Relaxed point defects in NbS2Cl2 (C2/m)

Each is one defect in a periodic cell, named by the atoms that it adds and removes. Nearby atoms may have rearranged, and its site needn't be the most stable one. Unless it was free, the lattice is the bulk crystal's, which may come from another functional.

Nb in place of one S atom (Cl20Nb11S19, charge -3, atomic moments summing to 1.7 μB), loosely relaxed in r2SCAN+rVV10:
50
Lattice="-8.6382 0 6.2181 -7.006 -5.5534 -6.24 7.006 -5.5534 6.24" pbc="T T T"
S -8.719 -5.554 -2.233
S -3.175 -5.543 -2.001
Cl -4.328 -8.877 -1.409
Cl -4.331 -2.233 -1.401
S -11.19 -5.552 -0.661
S -5.375 -5.556 -0.719
Nb -9.089 -6.872 -0.278
Nb -9.097 -4.241 -0.259
Nb -0.107 -1.397 -0.094
Nb -3.282 -6.964 -0.036
Nb -3.285 -4.147 -0.03
S -7.056 -5.561 0.644
S -1.457 -5.556 0.902
S -14.256 -5.562 1.192
Cl -1.995 -8.906 1.398
Cl -8.256 -8.761 1.394
Cl 0.915 -7.748 1.361
Cl 0.911 -3.364 1.358
Cl -8.264 -2.35 1.407
Cl -1.997 -2.204 1.398
Cl -5.086 -7.968 1.524
Cl -5.094 -3.144 1.534
Nb -11.868 -5.539 1.678
S -9.38 -5.568 1.857
S -3.125 -5.56 2.021
S -5.648 -5.549 4.224
S 0.522 -5.562 4.253
Cl -0.322 -8.558 4.64
Cl -0.319 -2.563 4.62
Cl -9.886 -7.852 4.744
Cl -9.887 -3.247 4.746
Cl -6.675 -8.868 4.84
Cl -6.68 -2.239 4.835
Cl -3.603 -7.867 4.982
Cl -3.603 -3.242 4.98
S -7.406 -5.552 5.19
S 5.102 -5.551 5.251
S -1.131 -5.556 5.387
Nb -8.741 -9.706 6.119
Nb -5.661 -6.981 6.287
Nb 0.706 -6.966 6.289
Nb -5.663 -4.119 6.285
Nb 0.71 -4.148 6.28
S 2.531 -5.557 7.23
S -3.872 -5.548 7.29
Cl -4.699 -8.586 8.031
Cl -4.706 -2.503 8.022
S -5.601 -5.55 8.312
S 0.869 -5.553 8.358
S -1.881 -5.555 10.316

Nb in place of one S atom (Cl20Nb11S19, charge +2, atomic moments summing to 0.8 μB), loosely relaxed in r2SCAN+rVV10:
50
Lattice="-8.6382 0 6.2181 -7.006 -5.5534 -6.24 7.006 -5.5534 6.24" pbc="T T T"
S -6.32 -5.513 -4.447
S -9.275 -5.598 -2.15
S -3.361 -5.54 -1.934
Cl -4.289 -8.815 -1.361
Cl -4.288 -2.266 -1.369
S -10.987 -5.456 -1.131
S -4.998 -5.536 -0.783
Nb -9.261 -4.104 -0.066
Nb -0.15 -9.617 0.002
Nb -9.304 -6.965 -0.049
Nb -3.175 -6.974 0.104
Nb -13.259 -5.743 0.097
Nb -3.159 -4.099 0.094
S -7.49 -5.558 0.896
S -1.339 -5.546 0.982
Cl 1.113 -7.78 1.323
Cl -11.664 -7.495 1.315
Cl -11.62 -3.602 1.294
Cl 1.118 -3.34 1.311
Cl -8.327 -8.776 1.477
Cl -5.123 -7.867 1.544
Cl -5.106 -3.212 1.538
Cl -8.305 -2.307 1.469
Cl -1.895 -2.283 1.542
Cl -1.941 -8.804 1.577
S -9.173 -5.527 1.983
S -2.979 -5.535 2.131
S -5.574 -5.572 4.146
S 0.591 -5.534 4.257
Cl -6.68 -2.059 4.745
Cl -0.361 -8.769 4.782
Cl -3.552 -7.852 4.813
Cl -9.848 -7.807 4.806
Cl -9.843 -3.298 4.785
Cl -3.584 -3.219 4.835
Cl -0.384 -2.324 4.803
Cl -6.677 -9.254 4.869
S -7.294 -5.59 5.186
S -1.081 -5.544 5.36
S 5.043 -5.54 5.588
Nb -5.51 -7.003 6.197
Nb -5.531 -4.152 6.189
Nb -8.693 -1.479 6.159
Nb 0.738 -6.979 6.288
Nb 0.73 -4.106 6.296
S -3.726 -5.563 7.147
S 2.517 -5.541 7.274
S -5.414 -5.574 8.237
S 0.81 -5.549 8.325
S -2.168 -5.542 10.403

Nb in place of one S atom (Cl20Nb11S19, charge -2, atomic moments summing to 2.5 μB), loosely relaxed in r2SCAN+rVV10:
50
Lattice="-8.6382 0 6.2181 -7.006 -5.5534 -6.24 7.006 -5.5534 6.24" pbc="T T T"
S -5.685 -5.559 -4.983
S -8.715 -5.551 -2.218
S -3.213 -5.545 -2.009
Cl -4.322 -8.88 -1.408
Cl -4.323 -2.229 -1.403
S -11.204 -5.551 -0.672
S -5.383 -5.557 -0.733
Nb -9.095 -6.885 -0.277
Nb -9.097 -4.225 -0.269
Nb -0.098 -1.422 -0.084
Nb -3.291 -6.969 -0.036
Nb -3.294 -4.14 -0.03
S -7.062 -5.559 0.639
S -1.464 -5.556 0.884
Cl -1.979 -8.917 1.405
Cl -8.255 -8.756 1.394
Cl 0.918 -7.745 1.36
Cl 0.913 -3.368 1.36
Cl -8.257 -2.356 1.401
Cl -1.982 -2.196 1.407
Cl -5.082 -7.96 1.517
Cl -5.086 -3.152 1.523
Nb -11.827 -5.545 1.647
S -9.381 -5.561 1.855
S -3.12 -5.56 2.016
S 0.52 -5.558 4.247
S -5.641 -5.549 4.224
Cl -0.323 -8.558 4.633
Cl -0.322 -2.555 4.623
Cl -9.88 -7.845 4.746
Cl -9.882 -3.262 4.746
Cl -6.692 -8.875 4.843
Cl -6.694 -2.23 4.841
Cl -3.607 -7.87 4.982
Cl -3.609 -3.234 4.981
S -7.396 -5.552 5.191
S 5.113 -5.55 5.257
S -1.132 -5.555 5.383
Nb -8.729 -9.687 6.133
Nb -5.654 -6.979 6.289
Nb 0.708 -6.962 6.282
Nb -5.656 -4.123 6.288
Nb 0.711 -4.149 6.278
S 2.529 -5.556 7.234
S -3.864 -5.549 7.289
Cl -4.698 -8.595 8.028
Cl -4.708 -2.501 8.027
S -5.59 -5.552 8.316
S 0.867 -5.553 8.355
S -1.876 -5.555 10.338

Nb in place of one Cl atom (Cl19Nb11S20, charge +2), loosely relaxed in r2SCAN+rVV10:
50
Lattice="-8.6382 0 6.2181 -7.006 -5.5534 -6.24 7.006 -5.5534 6.24" pbc="T T T"
S -6.836 -5.706 -4.241
S -9.523 -5.578 -2.017
S -3.371 -5.555 -2.015
Cl -4.314 -2.366 -1.45
Cl -4.252 -8.785 -1.42
S -11.189 -5.569 -0.903
S -4.982 -5.577 -0.826
Nb -9.362 -6.998 0.036
Nb -3.145 -6.972 0.02
Nb -9.377 -4.123 0.008
Nb -3.161 -4.112 0.015
S -13.829 -5.658 0.82
S -7.56 -5.547 0.957
S -1.211 -5.431 0.964
Cl -8.221 -2.283 1.448
Cl -8.165 -8.825 1.486
Cl -1.49 -8.571 1.511
Cl -4.958 -7.899 1.506
Cl -5.067 -3.277 1.487
Cl 1.181 -3.278 1.451
Cl -1.967 -2.343 1.451
S -2.921 -5.604 2.079
S -9.232 -5.544 2.061
S 0.623 -5.571 4.22
S -5.543 -5.53 4.17
Cl -9.797 -7.854 4.706
Cl -3.483 -7.897 4.744
Cl -6.663 -2.33 4.738
Cl -0.38 -8.846 4.822
Cl -9.834 -3.357 4.755
Cl -0.384 -2.299 4.833
Cl -6.82 -8.694 4.942
Cl -3.492 -3.296 4.854
S -7.335 -5.409 5.152
S 5.123 -5.727 5.327
S -1.043 -5.564 5.34
Nb -8.682 -9.881 6.148
Nb -5.361 -6.925 6.181
Nb -8.645 -1.596 6.178
Nb 0.76 -7.009 6.266
Nb -5.459 -4.089 6.25
Nb 0.777 -4.13 6.264
Nb -8.229 -7.204 6.536
S 2.614 -5.571 7.141
S -3.718 -5.502 7.358
Cl -4.406 -8.795 7.666
Cl -4.332 -2.282 7.729
S -5.52 -5.605 8.264
S 0.974 -5.563 8.298
S -1.868 -5.737 10.362

Nb in place of one Cl atom (Cl19Nb11S20, charge +4), loosely relaxed in r2SCAN+rVV10:
50
Lattice="-8.6382 0 6.2181 -7.006 -5.5534 -6.24 7.006 -5.5534 6.24" pbc="T T T"
S -7.151 -5.639 -4.357
S -9.679 -5.592 -2.096
S -3.399 -5.607 -2.069
Cl -4.287 -2.249 -1.378
S -5.081 -5.538 -0.96
S -11.221 -5.501 -0.803
Nb -9.237 -4.182 -0.12
Nb -9.387 -7.001 -0.039
Nb -3.358 -7.006 -0.026
Nb -3.207 -4.189 -0.004
S -7.539 -5.623 0.938
S -1.497 -5.639 0.927
S -13.964 -5.616 0.992
Cl -8.261 -8.804 1.426
Cl -5.108 -7.965 1.445
Cl -5.179 -3.225 1.389
Cl -8.346 -2.36 1.424
Cl -2.033 -2.394 1.39
Cl 1.149 -3.232 1.46
Cl 0.15 -8.046 1.584
S -3.17 -5.597 2.04
S -9.263 -5.523 1.979
Nb 1.948 -7.082 2.715
S 0.554 -5.551 4.085
S -5.742 -5.533 4.25
Cl -0.345 -8.883 4.72
Cl -3.633 -3.153 4.689
Cl -0.493 -2.296 4.73
Cl -3.514 -7.998 4.76
Cl -9.853 -3.418 4.756
Cl 2.556 -3.268 4.755
Cl -6.711 -2.36 4.754
Cl -6.689 -8.797 4.888
Cl -10.014 -8.005 4.93
S 5.137 -5.674 5.246
S -1.318 -5.612 5.264
S -7.218 -5.616 5.637
Nb -8.603 -9.858 5.992
Nb -8.713 -1.577 6.141
Nb 0.562 -6.993 6.248
Nb -5.177 -6.902 6.237
Nb 0.597 -4.122 6.184
Nb -5.445 -3.954 6.231
S -3.386 -5.462 6.731
S 2.425 -5.561 7.086
Cl -4.357 -2.251 7.679
Cl -4.988 -8.658 8.004
S 0.787 -5.541 8.233
S -5.387 -5.331 8.358
S -1.873 -5.726 10.263

Nb in place of one Cl atom (Cl19Nb11S20, charge -2, atomic moments summing to 1.7 μB), loosely relaxed in r2SCAN+rVV10:
50
Lattice="-8.6382 0 6.2181 -7.006 -5.5534 -6.24 7.006 -5.5534 6.24" pbc="T T T"
S -6.678 -5.505 -4.171
S -9.596 -5.629 -2.069
S -3.305 -5.538 -2.014
Cl -4.338 -8.779 -1.475
Cl -7.41 -3.38 -1.462
Cl -4.336 -2.362 -1.49
S -11.238 -5.619 -0.918
S -4.944 -5.549 -0.857
Nb -9.404 -7.042 -0.022
Nb -3.111 -6.947 0.034
Nb -9.398 -4.209 -0.026
Nb -3.135 -4.078 0.013
S -7.551 -5.621 0.875
S -13.705 -5.537 0.857
S -1.291 -5.495 0.925
Cl -8.149 -8.768 1.429
Cl -4.964 -7.98 1.417
Cl -5.108 -3.215 1.394
Cl 1.21 -3.158 1.465
Cl -8.208 -2.442 1.451
Cl -1.951 -2.262 1.473
Cl -1.43 -8.447 1.673
Nb 0.731 -6.778 1.704
S -9.181 -5.626 2.04
S -3.018 -5.513 2.1
S 0.576 -5.665 4.086
S -5.303 -5.541 4.061
Cl -3.461 -8.107 4.604
Cl -6.662 -8.809 4.708
Cl -3.559 -3.144 4.715
Cl -0.456 -2.322 4.712
Cl -9.865 -7.853 4.791
Cl -9.85 -3.211 4.799
Cl -6.749 -2.362 4.753
S -1.533 -5.604 5.463
S 5.206 -5.464 5.529
S -7.454 -5.789 5.74
Nb -5.321 -7.03 6.019
Nb 0.576 -6.999 6.146
Nb 0.604 -4.205 6.096
Nb -8.496 -9.6 6.241
Nb -5.433 -4.31 6.156
Nb -8.572 -1.389 6.247
S -3.313 -5.636 6.873
S 2.449 -5.602 7.006
Cl -4.317 -8.877 7.619
Cl -4.281 -2.409 7.671
S -5.643 -5.83 8.205
S 0.809 -5.568 8.166
S -1.886 -5.508 10.459

Nb in place of one Cl atom (Cl19Nb11S20, charge -4, atomic moments summing to 1.7 μB), loosely relaxed in r2SCAN+rVV10:
50
Lattice="-8.6382 0 6.2181 -7.006 -5.5534 -6.24 7.006 -5.5534 6.24" pbc="T T T"
S -6.837 -5.505 -4.122
S -9.409 -5.602 -2.072
S -3.3 -5.525 -1.981
Cl -4.301 -8.787 -1.419
Cl -4.315 -2.334 -1.437
S -4.95 -5.544 -0.841
S -11.624 -5.6 -0.747
Nb -9.536 -6.977 -0.093
Nb -9.543 -4.24 -0.086
Nb -3.103 -6.931 0.069
Nb -3.14 -4.067 0.059
S -13.34 -5.549 0.733
S -7.681 -5.6 0.863
S -1.3 -5.471 0.958
Cl -8.183 -8.733 1.41
Cl -4.982 -7.954 1.437
Cl -5.156 -3.226 1.413
Cl -8.245 -2.437 1.441
Cl 1.229 -3.159 1.539
Cl -2.008 -2.295 1.505
Cl -1.378 -8.402 1.692
Nb 0.746 -6.715 1.747
S -9.333 -5.62 2.008
S -3.043 -5.509 2.148
S -5.347 -5.543 4.029
S 0.62 -5.644 4.128
Cl -3.533 -8.096 4.568
Cl -6.696 -8.723 4.684
Cl -3.617 -3.121 4.656
Cl -0.444 -2.381 4.725
Cl -0.404 -8.85 4.803
Cl -9.854 -7.854 4.848
Cl -6.776 -2.475 4.763
Cl -9.856 -3.18 4.864
S -1.555 -5.592 5.466
S 5.311 -5.456 5.591
S -7.47 -5.755 5.751
Nb -5.364 -7.014 6.036
Nb -5.435 -4.302 6.136
Nb 0.577 -4.195 6.132
Nb 0.552 -6.987 6.181
Nb -8.363 -9.644 6.323
Nb -8.448 -1.331 6.355
S -3.305 -5.628 6.839
S 2.422 -5.591 7.076
Cl -4.331 -8.751 7.656
Cl -4.293 -2.52 7.684
S -5.618 -5.789 8.211
S 0.767 -5.556 8.213
S -1.772 -5.501 10.526

Nb in place of one Cl atom (Cl19Nb11S20, charge +1, atomic moments summing to 0.9 μB), loosely relaxed in r2SCAN+rVV10:
50
Lattice="-8.6382 0 6.2181 -7.006 -5.5534 -6.24 7.006 -5.5534 6.24" pbc="T T T"
S -6.857 -5.705 -4.245
S -9.519 -5.583 -2.013
S -3.396 -5.577 -2.012
Cl -4.33 -2.366 -1.458
Cl -4.258 -8.802 -1.413
S -11.185 -5.572 -0.898
S -4.998 -5.578 -0.809
Nb -9.359 -6.995 0.044
Nb -3.151 -6.971 0.039
Nb -9.375 -4.124 0.009
Nb -3.155 -4.123 0.007
S -13.845 -5.64 0.836
S -1.229 -5.481 0.884
S -7.553 -5.543 0.962
Cl 1.184 -3.282 1.441
Cl -1.965 -2.359 1.445
Cl -8.217 -2.284 1.447
Cl -8.158 -8.822 1.493
Cl -1.487 -8.574 1.539
Cl -4.968 -7.925 1.523
Cl -11.33 -7.82 1.492
Cl -5.071 -3.264 1.483
S -2.934 -5.578 2.081
S -9.224 -5.539 2.067
S 0.609 -5.568 4.218
S -5.51 -5.51 4.168
Cl -3.468 -7.926 4.725
Cl -9.807 -7.842 4.739
Cl -9.858 -3.359 4.728
Cl -6.658 -2.314 4.728
Cl -0.379 -8.846 4.825
Cl -0.378 -2.299 4.842
Cl -3.472 -3.277 4.853
Cl -6.817 -8.703 4.956
S -7.317 -5.41 5.161
S 5.102 -5.73 5.308
S -1.049 -5.564 5.351
Nb -8.706 -9.891 6.137
Nb -5.343 -6.912 6.166
Nb -5.455 -4.081 6.238
Nb -8.651 -1.583 6.168
Nb 0.761 -7.009 6.262
Nb 0.782 -4.133 6.267
Nb -8.173 -7.206 6.604
S 2.616 -5.577 7.141
S -3.707 -5.485 7.355
Cl -4.389 -8.795 7.66
S -5.518 -5.598 8.247
S 0.977 -5.57 8.298
S -1.896 -5.728 10.343

Nb in place of one Cl atom (Cl19Nb11S20, charge +3, atomic moments summing to 0.9 μB), loosely relaxed in r2SCAN+rVV10:
50
Lattice="-8.6382 0 6.2181 -7.006 -5.5534 -6.24 7.006 -5.5534 6.24" pbc="T T T"
S -7.144 -5.639 -4.341
S -9.677 -5.593 -2.113
S -3.403 -5.602 -2.067
Cl -4.286 -2.246 -1.373
S -5.08 -5.545 -0.952
S -11.228 -5.503 -0.833
Nb -9.403 -6.995 -0.05
Nb -9.264 -4.178 -0.123
Nb -3.342 -6.992 -0.026
Nb -3.21 -4.181 -0.008
S -7.555 -5.621 0.926
S -1.475 -5.615 0.911
S -13.956 -5.621 1.015
Cl -8.255 -8.787 1.427
Cl -5.181 -3.24 1.4
Cl 1.133 -3.248 1.447
Cl -8.349 -2.362 1.418
Cl -2.037 -2.391 1.389
Cl -5.081 -7.968 1.455
Cl 0.1 -8.06 1.622
S -3.137 -5.595 2.039
S -9.276 -5.52 1.969
Nb 1.981 -7.108 2.685
S 0.551 -5.575 4.116
S -5.768 -5.539 4.208
Cl -0.359 -8.888 4.735
Cl -3.514 -7.984 4.731
Cl -3.636 -3.16 4.67
Cl -0.495 -2.31 4.734
Cl -9.849 -3.41 4.761
Cl 2.565 -3.272 4.779
Cl -6.706 -2.329 4.755
Cl -6.694 -8.816 4.884
Cl -10.003 -7.989 4.924
S 5.13 -5.66 5.284
S -1.31 -5.602 5.271
S -7.245 -5.622 5.588
Nb -8.596 -9.858 6.013
Nb -8.694 -1.557 6.144
Nb -5.184 -6.871 6.206
Nb 0.603 -4.141 6.198
Nb -5.439 -4.016 6.211
Nb 0.567 -6.989 6.251
S -3.386 -5.461 6.781
S 2.421 -5.574 7.116
Cl -4.364 -2.243 7.66
Cl -4.901 -8.653 7.972
S 0.777 -5.539 8.258
S -5.398 -5.324 8.373
S -1.908 -5.714 10.268

Nb in place of one Cl atom (Cl19Nb11S20, charge -1, atomic moments summing to 0.9 μB), loosely relaxed in r2SCAN+rVV10:
50
Lattice="-8.6382 0 6.2181 -7.006 -5.5534 -6.24 7.006 -5.5534 6.24" pbc="T T T"
S -6.71 -5.516 -4.141
S -9.577 -5.643 -2.079
S -3.301 -5.532 -2.017
Cl -4.326 -8.805 -1.489
Cl -7.372 -3.389 -1.459
Cl -4.321 -2.349 -1.487
S -11.221 -5.62 -0.933
S -4.952 -5.552 -0.878
Nb -9.397 -7.055 -0.032
Nb -3.128 -6.95 0.024
Nb -9.378 -4.21 -0.048
Nb -3.152 -4.078 0.016
Nb 0.058 -1.39 0.058
S -7.551 -5.63 0.875
S -13.726 -5.528 0.901
S -1.342 -5.49 0.966
Cl -8.151 -8.819 1.396
Cl -4.992 -7.985 1.402
Cl -5.117 -3.224 1.404
Cl -8.213 -2.399 1.416
Cl 1.213 -3.147 1.513
Cl -1.962 -2.271 1.485
Nb 0.669 -6.793 1.639
Cl -1.492 -8.473 1.68
S -9.194 -5.624 2.02
S -3.08 -5.533 2.103
S 0.532 -5.701 4.057
S -5.395 -5.547 4.052
Cl -3.409 -8.075 4.564
Cl -3.578 -3.19 4.721
Cl -0.437 -2.333 4.712
Cl -6.632 -8.802 4.801
Cl -9.855 -7.844 4.808
Cl -9.842 -3.225 4.826
Cl -6.741 -2.361 4.799
S -1.334 -5.611 5.327
S 5.209 -5.471 5.524
S -7.483 -5.717 5.789
Nb -5.205 -6.948 5.962
Nb 0.668 -4.191 6.096
Nb 0.637 -7.023 6.155
Nb -5.463 -4.28 6.218
Nb -8.527 -9.602 6.282
S -3.37 -5.596 6.839
S 2.496 -5.606 7.016
Cl -4.311 -8.843 7.569
Cl -4.283 -2.398 7.677
S -5.757 -5.875 8.22
S 0.848 -5.565 8.161
S -1.858 -5.504 10.484

Nb in place of one Cl atom (Cl19Nb11S20, charge -3, atomic moments summing to 0.9 μB), loosely relaxed in r2SCAN+rVV10:
50
Lattice="-8.6382 0 6.2181 -7.006 -5.5534 -6.24 7.006 -5.5534 6.24" pbc="T T T"
S -6.873 -5.533 -4.104
S -9.438 -5.616 -2.075
S -3.301 -5.523 -1.999
Cl -4.325 -2.336 -1.452
Cl -4.302 -8.793 -1.437
S -4.962 -5.554 -0.875
S -11.618 -5.61 -0.754
Nb -9.533 -6.991 -0.092
Nb -9.533 -4.248 -0.092
Nb -3.123 -6.933 0.045
Nb -3.172 -4.062 0.041
Nb 0.179 -1.354 0.161
S -13.337 -5.571 0.727
S -7.684 -5.611 0.866
S -1.352 -5.446 0.969
Cl -8.176 -8.746 1.405
Cl -4.985 -7.968 1.418
Cl -5.173 -3.232 1.403
Cl -8.249 -2.431 1.436
Cl -2.029 -2.3 1.503
Cl 1.238 -3.168 1.579
Cl -1.283 -8.359 1.726
Nb 0.745 -6.595 1.716
S -9.342 -5.625 2.002
S -3.08 -5.521 2.132
S -5.401 -5.565 4.039
S 0.614 -5.652 4.115
Cl -3.508 -8.084 4.55
Cl -3.64 -3.153 4.66
Cl -0.454 -2.382 4.718
Cl -0.4 -8.877 4.815
Cl -6.678 -8.706 4.76
Cl -6.776 -2.488 4.79
Cl -9.839 -7.852 4.873
Cl -9.862 -3.185 4.868
S -1.534 -5.59 5.439
S 5.317 -5.463 5.593
S -7.479 -5.666 5.773
Nb -5.279 -6.973 6.014
Nb 0.587 -4.19 6.116
Nb 0.551 -7 6.172
Nb -5.43 -4.277 6.172
Nb -8.362 -9.688 6.358
S -3.281 -5.609 6.835
S 2.424 -5.602 7.055
Cl -4.329 -8.737 7.627
Cl -4.288 -2.523 7.701
S -5.601 -5.814 8.218
S 0.772 -5.557 8.192
S -1.746 -5.505 10.549

Nb in place of one Cl atom (Cl19Nb11S20, charge -5, atomic moments summing to 2.5 μB), loosely relaxed in r2SCAN+rVV10:
50
Lattice="-8.6382 0 6.2181 -7.006 -5.5534 -6.24 7.006 -5.5534 6.24" pbc="T T T"
S -6.843 -5.498 -4.146
S -9.394 -5.602 -2.054
S -3.323 -5.508 -1.975
Cl -4.363 -2.318 -1.483
Cl -4.287 -8.792 -1.419
S -4.975 -5.594 -0.832
S -11.628 -5.6 -0.72
Nb -9.535 -6.982 -0.08
Nb -9.543 -4.228 -0.077
Nb -3.075 -6.92 0.073
Nb -3.216 -4.06 0.071
S -13.355 -5.551 0.729
S -7.682 -5.593 0.867
S -1.234 -5.444 0.93
Cl -8.175 -8.722 1.429
Cl -4.971 -7.942 1.45
Cl -5.19 -3.225 1.422
Cl -8.251 -2.427 1.438
Cl 1.223 -3.141 1.542
Cl -2.03 -2.272 1.497
Cl -1.458 -8.427 1.658
Nb 0.777 -6.829 1.778
S -9.332 -5.614 2.018
S -2.951 -5.501 2.128
S 0.594 -5.624 4.122
S -5.306 -5.544 4.055
Cl -3.528 -8.105 4.573
Cl -6.682 -8.727 4.675
Cl -3.609 -3.106 4.66
Cl -0.443 -2.38 4.73
Cl -0.419 -8.838 4.785
Cl -9.84 -7.848 4.824
Cl -6.768 -2.475 4.754
Cl -9.848 -3.167 4.853
S -1.562 -5.579 5.486
S 5.313 -5.456 5.559
S -7.478 -5.789 5.799
Nb -5.355 -7.025 6.049
Nb -5.441 -4.311 6.143
Nb 0.582 -4.189 6.134
Nb 0.557 -6.98 6.165
Nb -8.37 -9.63 6.309
Nb -8.464 -1.345 6.334
S -3.3 -5.627 6.857
S 2.429 -5.59 7.065
Cl -4.328 -8.76 7.673
Cl -4.292 -2.521 7.695
S -5.614 -5.79 8.207
S 0.779 -5.56 8.211
S -1.762 -5.504 10.506

S in place of one Nb atom (Cl20Nb9S21, charge +1), loosely relaxed in r2SCAN+rVV10:
50
Lattice="-8.6382 0 6.2181 -7.006 -5.5534 -6.24 7.006 -5.5534 6.24" pbc="T T T"
S -6.674 -5.187 -4.615
S -9.548 -5.581 -2.08
S -3.535 -5.416 -2.058
Cl -4.388 -8.767 -1.497
S -11.214 -5.583 -0.962
S -5.112 -5.406 -0.823
Nb -3.275 -6.899 -0.076
Nb -9.391 -7.031 -0.049
Nb -9.385 -4.16 -0.032
Nb -3.197 -4.053 0.012
S -0.178 -9.008 0.145
S -7.558 -5.603 0.849
S -13.652 -5.96 0.893
S -1.408 -5.563 0.886
Cl -2.11 -8.844 1.374
Cl -5.128 -7.85 1.427
Cl 1.098 -3.417 1.381
Cl -8.197 -2.352 1.428
Cl -1.875 -2.142 1.353
Cl -8.245 -8.816 1.452
Cl -11.312 -3.339 1.484
Cl -5.048 -3.153 1.5
Cl 1.351 -7.671 1.79
S -9.201 -5.601 1.997
S -3.055 -5.534 2.026
S -5.686 -5.727 4.232
S 0.517 -5.545 4.19
Cl -10.077 -7.561 4.552
Cl -0.454 -8.783 4.746
Cl -3.563 -3.31 4.74
Cl -6.64 -2.487 4.711
Cl -0.459 -2.315 4.732
Cl -3.654 -7.966 4.784
Cl 2.768 -7.731 4.825
Cl -9.794 -3.34 4.796
Cl -6.889 -9.049 5.121
S 5.687 -5.123 5.244
S -1.122 -5.562 5.343
S -7.311 -5.675 5.402
Nb -8.539 -1.57 6.144
Nb 0.732 -6.969 6.232
Nb -5.463 -4.216 6.213
Nb 0.697 -4.103 6.218
Nb -5.47 -7.055 6.351
S -3.586 -5.602 7.069
S 2.547 -5.52 7.097
Cl -4.363 -2.35 7.627
S -5.154 -5.542 8.315
S 0.919 -5.52 8.268
S -1.623 -5.971 10.27

S in place of one Nb atom (Cl20Nb9S21, charge -1), loosely relaxed in r2SCAN+rVV10:
50
Lattice="-8.6382 0 6.2181 -7.006 -5.5534 -6.24 7.006 -5.5534 6.24" pbc="T T T"
S -6.854 -5.481 -4.188
S -9.571 -5.524 -2.07
S -3.346 -5.53 -2.027
Cl -4.329 -8.805 -1.467
Cl -4.264 -2.249 -1.434
S -11.221 -5.504 -0.936
S -4.983 -5.539 -0.87
Nb -9.4 -6.963 -0.037
Nb -3.124 -7.002 0.008
Nb -9.381 -4.091 -0.033
Nb -3.149 -4.123 0.02
Nb -0.011 -1.521 0.015
S -1.337 -5.574 0.947
S -7.564 -5.537 0.859
S -13.724 -5.702 1.073
Cl -8.253 -8.797 1.409
Cl -5.202 -7.804 1.403
Cl 1.238 -7.758 1.414
Cl 1.135 -3.288 1.442
Cl -8.197 -2.291 1.427
Cl -2.176 -8.736 1.526
Cl -5.078 -3.205 1.455
Cl -1.939 -2.304 1.467
S -9.207 -5.54 2.006
S -3.008 -5.544 2.055
S -5.663 -5.517 4.146
S 0.571 -5.537 4.182
Cl -6.482 -8.705 4.641
Cl -3.579 -3.204 4.741
Cl -0.447 -2.28 4.744
Cl -0.389 -8.792 4.769
Cl -3.451 -7.81 4.778
Cl -9.878 -7.74 4.773
Cl -9.809 -3.262 4.799
Cl -6.707 -2.275 4.778
S -7.323 -5.559 5.268
S -1.081 -5.533 5.316
S 5.175 -5.476 5.357
S -8.572 -10.272 6.197
Nb -5.534 -7.004 6.177
Nb 0.751 -6.959 6.226
Nb -5.501 -4.124 6.196
Nb 0.733 -4.087 6.219
S -3.664 -5.554 7.039
S 2.553 -5.511 7.148
Cl -4.319 -8.81 7.651
Cl -4.334 -2.298 7.653
S -5.272 -5.548 8.234
S 0.892 -5.518 8.264
S -1.943 -5.746 10.269

S in place of one Nb atom (Cl20Nb9S21, charge -3), loosely relaxed in r2SCAN+rVV10:
50
Lattice="-8.6382 0 6.2181 -7.006 -5.5534 -6.24 7.006 -5.5534 6.24" pbc="T T T"
S -6.806 -5.795 -4.19
S -9.527 -5.525 -2.038
S -3.542 -5.485 -1.972
Cl -4.333 -8.754 -1.427
Cl -4.335 -2.315 -1.401
S -11.191 -5.523 -0.909
S -5.077 -5.496 -0.693
Nb -9.374 -6.968 0.003
Nb -3.157 -6.956 0.038
Nb -9.362 -4.095 0
Nb -3.164 -4.098 0.078
S -13.847 -5.6 0.811
S -7.551 -5.533 0.923
S -1.358 -5.554 0.979
Cl -2.098 -8.706 1.417
Cl 1.255 -7.698 1.413
Cl 1.183 -3.332 1.355
Cl -8.229 -8.781 1.469
Cl -5.162 -7.829 1.505
Cl -1.931 -2.372 1.517
Cl -8.189 -2.303 1.475
Cl -5.071 -3.172 1.562
S -9.216 -5.533 2.041
S -3.009 -5.539 2.111
S -5.558 -5.543 4.143
S 0.609 -5.529 4.26
Cl -6.445 -8.693 4.673
Cl -9.941 -7.421 4.663
Cl -6.638 -2.399 4.724
Cl -0.38 -8.782 4.824
Cl -3.404 -7.824 4.795
Cl -9.828 -3.356 4.815
Cl -3.502 -3.197 4.756
Cl -0.41 -2.286 4.831
S -7.251 -5.569 5.211
S -9.226 -10.207 5.366
S 4.72 -5.773 5.378
S -1.043 -5.523 5.402
Nb -8.716 -1.345 6.138
Nb -5.498 -6.998 6.194
Nb -5.48 -4.124 6.185
Nb 0.785 -6.948 6.317
Nb 0.783 -4.093 6.308
S -3.617 -5.544 7.045
S 2.648 -5.518 7.167
Cl -4.302 -8.815 7.675
Cl -4.307 -2.293 7.658
S -5.228 -5.535 8.233
S 0.927 -5.515 8.347
S -1.46 -5.739 10.072
